Relaxed structures: SrYF5

In SrYF5, one Y atom in 4 was replaced by Ti or Cd. All runs used one cell of 28 atoms, in which the atoms and the lattice relaxed.

SrYF5 (C2/c), relaxed in HSE12s:
{"group": "C2/c", "cell": {"a": 4.27, "b": 15.65, "c": 5.698, "beta": 93.53}, "sites": [["F", "4e", 0, 0.1221, 0.75], ["F", "8f", 0.0076, 0.3109, 0.0034], ["F", "8f", 0.2317, 0.4611, 0.6025], ["Sr", "4e", 0, 0.1768, 0.25], ["Y", "4e", 0, 0.4245, 0.25]]}

Ti substituting for Y in SrYF5 (C2/c), 1 in 4, spin-polarized, relaxed in HSE06:
28
Lattice="3.934 -0.0059 5.6236 -4.5872 -0.0004 5.6263 2.1353 -7.7881 0.004" pbc="T T T"
F 2.053 -5.858 1.38
Sr -0.081 -2.713 1.391
F 0.986 -0.599 2.382
F -0.185 -4.83 2.767
F 1.974 -2.832 2.907
F 0.784 -7.174 3.366
Sr 1.862 -5 4.2
F -0.162 -1.864 4.245
Y -2.364 -1.18 4.217
Ti 1.88 -1.189 4.222
F 2.996 -7.309 4.973
F -1.252 -7.187 5.076
F 1.799 -2.832 5.523
F 3.927 -4.857 5.614
F -2.506 -2.964 5.608
F -0.256 -4.841 5.671
F 2.78 -0.599 6.05
F -1.53 -0.636 6.242
Y 3.861 -6.644 6.97
Sr -0.409 -2.722 7.047
Y -0.413 -6.645 7.1
F 1.723 -5.936 7.081
F 0.718 -0.637 7.828
F -0.52 -4.857 8.459
F 1.698 -2.963 8.452
F 0.443 -7.308 9.11
F -0.646 -1.864 9.818
Sr 1.589 -5.082 9.855

Ti substituting for Y in SrYF5 (C2/c), 1 in 4, spin-polarized, relaxed in PBEsol:
28
Lattice="3.9218 -0.0051 5.5605 -4.5492 0 5.5466 2.1224 -7.7263 0.0073" pbc="T T T"
F 2.043 -5.785 1.374
Sr -0.077 -2.693 1.375
F 0.976 -0.595 2.353
F -0.185 -4.787 2.744
F 1.97 -2.823 2.864
F 0.798 -7.119 3.329
Sr 1.86 -4.964 4.152
F -0.154 -1.874 4.183
Y -2.343 -1.177 4.16
Ti 1.879 -1.187 4.172
F 2.98 -7.249 4.905
F -1.253 -7.133 5.008
F 3.922 -4.806 5.54
F -2.478 -2.949 5.545
F 1.796 -2.821 5.468
F -0.246 -4.796 5.586
F 2.785 -0.595 5.983
F -1.491 -0.623 6.16
Y 3.852 -6.584 6.888
Y -0.397 -6.584 7.01
F 1.727 -5.861 6.984
Sr -0.392 -2.697 6.955
F 0.71 -0.623 7.732
F 1.702 -2.948 8.336
F -0.498 -4.804 8.36
F 0.471 -7.25 9.001
Sr 1.598 -5.039 9.733
F -0.624 -1.873 9.702

Ti substituting for Y in SrYF5 (C2/c), 1 in 4, spin-polarized, relaxed in r2SCAN:
28
Lattice="3.9495 -0.0048 5.5832 -4.5662 0.0007 5.5586 2.1339 -7.7574 0.0093" pbc="T T T"
F 2.056 -5.801 1.383
Sr -0.075 -2.7 1.379
F 0.984 -0.594 2.362
F -0.183 -4.808 2.754
F 1.986 -2.829 2.874
F 0.809 -7.152 3.34
Sr 1.876 -4.988 4.169
F -0.149 -1.888 4.198
Y -2.35 -1.185 4.17
Ti 1.893 -1.195 4.187
F 3 -7.282 4.924
F -1.257 -7.169 5.025
F 1.81 -2.829 5.49
F -0.242 -4.818 5.6
F 3.954 -4.825 5.559
F -2.483 -2.959 5.562
F 2.805 -0.593 6.005
F -1.488 -0.619 6.176
Y 3.882 -6.606 6.915
Y -0.39 -6.607 7.031
F 1.745 -5.874 7.004
Sr -0.385 -2.707 6.976
F 0.721 -0.618 7.759
F -0.491 -4.824 8.388
F 1.723 -2.957 8.361
F 0.488 -7.285 9.027
F -0.615 -1.888 9.733
Sr 1.618 -5.063 9.764

Ti substituting for Y in SrYF5 (C2/c), 1 in 4, spin-polarized, relaxed in HSE12s:
28
Lattice="3.9113 -0.0058 5.5971 -4.5583 -0.0017 5.5981 2.1211 -7.7519 0.0051" pbc="T T T"
F 2.04 -5.828 1.377
Sr -0.08 -2.703 1.385
F 0.981 -0.599 2.371
F -0.185 -4.807 2.754
F 1.963 -2.82 2.893
F 0.778 -7.138 3.352
Sr 1.852 -4.977 4.181
F -0.16 -1.854 4.226
Y -2.349 -1.177 4.196
Ti 1.87 -1.185 4.201
F 2.976 -7.273 4.95
F -1.247 -7.153 5.052
F 1.788 -2.82 5.498
F -0.254 -4.821 5.643
F 3.906 -4.833 5.587
F -2.491 -2.953 5.58
F 2.764 -0.599 6.021
F -1.52 -0.637 6.213
Y 3.839 -6.612 6.938
Sr -0.405 -2.713 7.012
Y -0.411 -6.615 7.066
F 1.714 -5.906 7.05
F 0.717 -0.638 7.788
F -0.516 -4.833 8.419
F 1.69 -2.952 8.411
F 0.441 -7.274 9.067
Sr 1.58 -5.059 9.806
F -0.643 -1.854 9.767

Cd substituting for Y in SrYF5 (C2/c), 1 in 4, spin-polarized, relaxed in HSE06:
28
Lattice="3.9324 -0.0037 5.7687 -4.5862 0.058 5.7712 2.1867 -7.9873 -0.0354" pbc="T T T"
Sr 0.006 -2.966 1.324
F 2.068 -5.992 1.403
F 0.711 -0.603 1.995
F -0.168 -4.932 2.827
F 2.058 -2.966 2.804
F 0.881 -7.271 3.525
Sr 1.957 -5.044 4.25
Cd 1.926 -1.274 4.303
Y -2.352 -1.168 4.335
F -0.261 -1.924 4.388
F -1.285 -7.263 5.08
F 3.239 -7.572 5.388
F 3.991 -5.045 5.71
F -0.228 -4.915 5.687
F -2.41 -3.043 5.709
F 1.838 -3.038 5.788
F -1.61 -0.56 6.377
F 2.996 -0.649 6.837
Y -0.384 -6.656 7.072
Sr -0.332 -2.719 7.073
F 1.766 -5.994 7.168
Y 3.882 -6.749 7.271
F 0.663 -0.555 8.137
F -0.479 -4.878 8.528
F 1.655 -2.953 8.67
F 0.289 -7.362 9.032
Sr 1.556 -5.101 10.01
F -0.509 -1.871 10.372

Cd substituting for Y in SrYF5 (C2/c), 1 in 4, spin-polarized, relaxed in PBEsol:
28
Lattice="3.9475 -0.0006 5.6248 -4.5882 -0.0036 5.6169 2.1312 -7.815 0.0047" pbc="T T T"
F 2.051 -5.855 1.408
Sr -0.083 -2.771 1.408
F 0.94 -0.6 2.154
F -0.205 -4.856 2.812
F 2.024 -2.977 2.774
F 0.816 -7.193 3.412
Sr 1.899 -5.011 4.211
F -0.285 -1.983 4.168
Y -2.374 -1.186 4.213
Cd 1.89 -1.225 4.216
F -1.301 -7.196 5.026
F 2.996 -7.225 5.077
F -0.281 -4.852 5.63
F 3.977 -4.86 5.634
F -2.48 -2.969 5.614
F 1.764 -2.978 5.66
F -1.485 -0.592 6.195
F 2.851 -0.6 6.274
Y -0.413 -6.618 7.019
Y 3.878 -6.623 7.044
F 1.734 -5.902 7.041
Sr -0.401 -2.73 7.029
F 0.688 -0.595 7.858
F -0.51 -4.85 8.423
F 1.674 -2.972 8.441
F 0.456 -7.22 8.99
Sr 1.564 -5.049 9.847
F -0.518 -1.983 9.873

Cd substituting for Y in SrYF5 (C2/c), 1 in 4, spin-polarized, relaxed in r2SCAN:
28
Lattice="3.9418 -0.0084 5.6929 -4.5676 0.0208 5.6751 2.1541 -7.9302 -0.0027" pbc="T T T"
F 2.056 -5.916 1.418
Sr -0.047 -2.926 1.389
F 0.746 -0.579 1.996
F 2.034 -2.982 2.773
F -0.185 -4.918 2.851
F 0.874 -7.262 3.496
Sr 1.948 -5.046 4.241
F -0.255 -1.971 4.232
Cd 1.914 -1.278 4.256
Y -2.351 -1.205 4.266
F -1.299 -7.26 5.027
F 3.155 -7.471 5.282
F -0.241 -4.891 5.636
F 3.988 -4.988 5.677
F -2.425 -3.031 5.652
F 1.815 -3.009 5.735
F -1.542 -0.583 6.281
F 3.022 -0.61 6.607
Y -0.379 -6.641 7.008
Sr -0.36 -2.737 7.044
F 1.761 -5.935 7.101
Y 3.88 -6.706 7.19
F 0.701 -0.59 7.977
F -0.483 -4.888 8.469
F 1.672 -2.995 8.533
F 0.343 -7.366 8.954
Sr 1.559 -5.104 9.915
F -0.505 -1.961 10.106

Cd substituting for Y in SrYF5 (C2/c), 1 in 4, spin-polarized, relaxed in HSE12s:
28
Lattice="3.9128 -0.0046 5.7404 -4.5571 0.0669 5.7386 2.1836 -7.9503 -0.0393" pbc="T T T"
Sr 0.015 -2.953 1.306
F 2.062 -5.958 1.385
F 0.697 -0.593 2.004
F -0.165 -4.908 2.807
F 2.049 -2.948 2.785
F 0.886 -7.232 3.5
Sr 1.95 -5.013 4.225
Cd 1.923 -1.266 4.274
Y -2.332 -1.159 4.312
F -0.248 -1.912 4.385
F -1.264 -7.226 5.048
F 3.235 -7.547 5.357
F -0.22 -4.885 5.647
F 3.974 -5.024 5.674
F -2.393 -3.026 5.673
F 1.836 -3.021 5.755
F -1.608 -0.558 6.352
F 2.993 -0.644 6.813
Y -0.373 -6.617 7.032
Sr -0.318 -2.701 7.022
F 1.765 -5.96 7.113
Y 3.869 -6.716 7.227
F 0.659 -0.552 8.096
F -0.467 -4.843 8.475
F 1.663 -2.931 8.621
F 0.309 -7.308 8.988
Sr 1.556 -5.076 9.952
F -0.502 -1.855 10.327
